Relaxed crystal structures

Mn4O3F5 (Imm2), relaxed in r2SCAN:
{"group": "Imm2", "cell": {"a": 6.109, "b": 7.091, "c": 6.318}, "sites": [["Mn", "2a", 0, 0, 0], ["Mn", "2b", 0, 0.5, 0.4679], ["Mn", "4c", 0.2403, 0, 0.4997], ["O", "2a", 0, 0, 0.3014], ["O", "2a", 0, 0, 0.6998], ["O", "2b", 0, 0.5, 0.1739], ["F", "2b", 0, 0.5, 0.7865], ["F", "8e", 0.2489, 0.192, 0.9928]]}

Rb2MnF4 (I4/mmm), relaxed in r2SCAN:
{"group": "I4/mmm", "cell": {"a": 4.228, "c": 13.84}, "sites": [["Mn", "2a", 0, 0, 0], ["Rb", "4e", 0, 0, 0.3536], ["F", "4c", 0, 0.5, 0], ["F", "4e", 0, 0, 0.1521]]}

Rb7Mn2F11 (I4/mmm), relaxed in r2SCAN:
{"group": "I4/mmm", "cell": {"a": 4.153, "c": 44.792}, "sites": [["Mn", "4e", 0, 0, 0.0482], ["Rb", "2b", 0, 0, 0.5], ["Rb", "4e", 0, 0, 0.4058], ["Rb", "4e", 0, 0, 0.1573], ["Rb", "4e", 0, 0, 0.281], ["F", "2a", 0, 0, 0], ["F", "8g", 0, 0.5, 0.0479], ["F", "4e", 0, 0, 0.0956], ["F", "4e", 0, 0, 0.343], ["F", "4e", 0, 0, 0.2191]]}

Na4MnOF4 (P4/nmm), relaxed in r2SCAN:
{"group": "P4/nmm", "origin": 2, "cell": {"a": 3.191, "c": 23.002}, "sites": [["Mn", "2c", 0.25, 0.25, 0.0453], ["O", "2c", 0.25, 0.25, 0.9527], ["F", "2c", 0.25, 0.25, 0.1477], ["Na", "2c", 0.25, 0.25, 0.2486], ["F", "2c", 0.25, 0.25, 0.3492], ["Na", "2c", 0.25, 0.25, 0.4497], ["F", "2c", 0.25, 0.25, 0.5503], ["Na", "2c", 0.25, 0.25, 0.6508], ["F", "2c", 0.25, 0.25, 0.7514], ["Na", "2c", 0.25, 0.25, 0.8522]]}

Na4MnOF4 (P4/nmm), relaxed in r2SCAN+U:
{"group": "P4/nmm", "origin": 2, "cell": {"a": 3.196, "c": 23.025}, "sites": [["Mn", "2c", 0.25, 0.25, 0.0461], ["O", "2c", 0.25, 0.25, 0.9523], ["F", "2c", 0.25, 0.25, 0.1484], ["Na", "2c", 0.25, 0.25, 0.249], ["F", "2c", 0.25, 0.25, 0.3494], ["Na", "2c", 0.25, 0.25, 0.4498], ["F", "2c", 0.25, 0.25, 0.5502], ["Na", "2c", 0.25, 0.25, 0.6506], ["F", "2c", 0.25, 0.25, 0.751], ["Na", "2c", 0.25, 0.25, 0.8517]]}

Na4MnOF4 (R3m), relaxed in r2SCAN:
{"group": "R3m", "cell": {"a": 3.256, "c": 80.756}, "sites": [["Mn", "3a", 0, 0, 0.6757], ["Mn", "3a", 0, 0, 0.0428], ["O", "3a", 0, 0, -0.0012], ["O", "3a", 0, 0, 0.7008], ["F", "3a", 0, 0, 0.0675], ["F", "3a", 0, 0, 0.4328], ["F", "3a", 0, 0, 0.7989], ["F", "3a", 0, 0, 0.165], ["F", "3a", 0, 0, 0.5311], ["F", "3a", 0, 0, 0.8973], ["F", "3a", 0, 0, 0.2634], ["F", "3a", 0, 0, 0.6295], ["Na", "3a", 0, 0, 0.7495], ["Na", "3a", 0, 0, 0.1156], ["Na", "3a", 0, 0, 0.4817], ["Na", "3a", 0, 0, 0.8479], ["Na", "3a", 0, 0, 0.214], ["Na", "3a", 0, 0, 0.5801], ["Na", "3a", 0, 0, 0.9462], ["Na", "3a", 0, 0, 0.3124]]}

K4MnOF4 (R3m), relaxed in r2SCAN:
{"group": "R3m", "cell": {"a": 3.582, "c": 92.993}, "sites": [["Mn", "3a", 0, 0, 0.6711], ["Mn", "3a", 0, 0, 0.0305], ["O", "3a", 0, 0, -0.0021], ["O", "3a", 0, 0, 0.6926], ["F", "3a", 0, 0, 0.0518], ["F", "3a", 0, 0, 0.4189], ["F", "3a", 0, 0, 0.7868], ["F", "3a", 0, 0, 0.1548], ["F", "3a", 0, 0, 0.5227], ["F", "3a", 0, 0, 0.8906], ["F", "3a", 0, 0, 0.2585], ["F", "3a", 0, 0, 0.6264], ["K", "3a", 0, 0, 0.7346], ["K", "3a", 0, 0, 0.1025], ["K", "3a", 0, 0, 0.4704], ["K", "3a", 0, 0, 0.8384], ["K", "3a", 0, 0, 0.2063], ["K", "3a", 0, 0, 0.5742], ["K", "3a", 0, 0, 0.9421], ["K", "3a", 0, 0, 0.31]]}

K4MnOF4 (P21/m), relaxed in r2SCAN:
{"group": "P2_1/m", "cell": {"a": 3.619, "b": 3.992, "c": 24.248, "beta": 90.52}, "sites": [["K", "2e", 0.2303, 0.25, 0.1176], ["K", "2e", 0.2402, 0.25, 0.3365], ["K", "2e", 0.2533, 0.25, 0.5545], ["K", "2e", 0.2661, 0.25, 0.7723], ["Mn", "2e", 0.2672, 0.25, 0.9745], ["O", "2e", 0.7609, 0.25, 0.0238], ["F", "2e", 0.2336, 0.25, 0.2275], ["F", "2e", 0.2466, 0.25, 0.4455], ["F", "2e", 0.26, 0.25, 0.6635], ["F", "2e", 0.2745, 0.25, 0.8812]]}
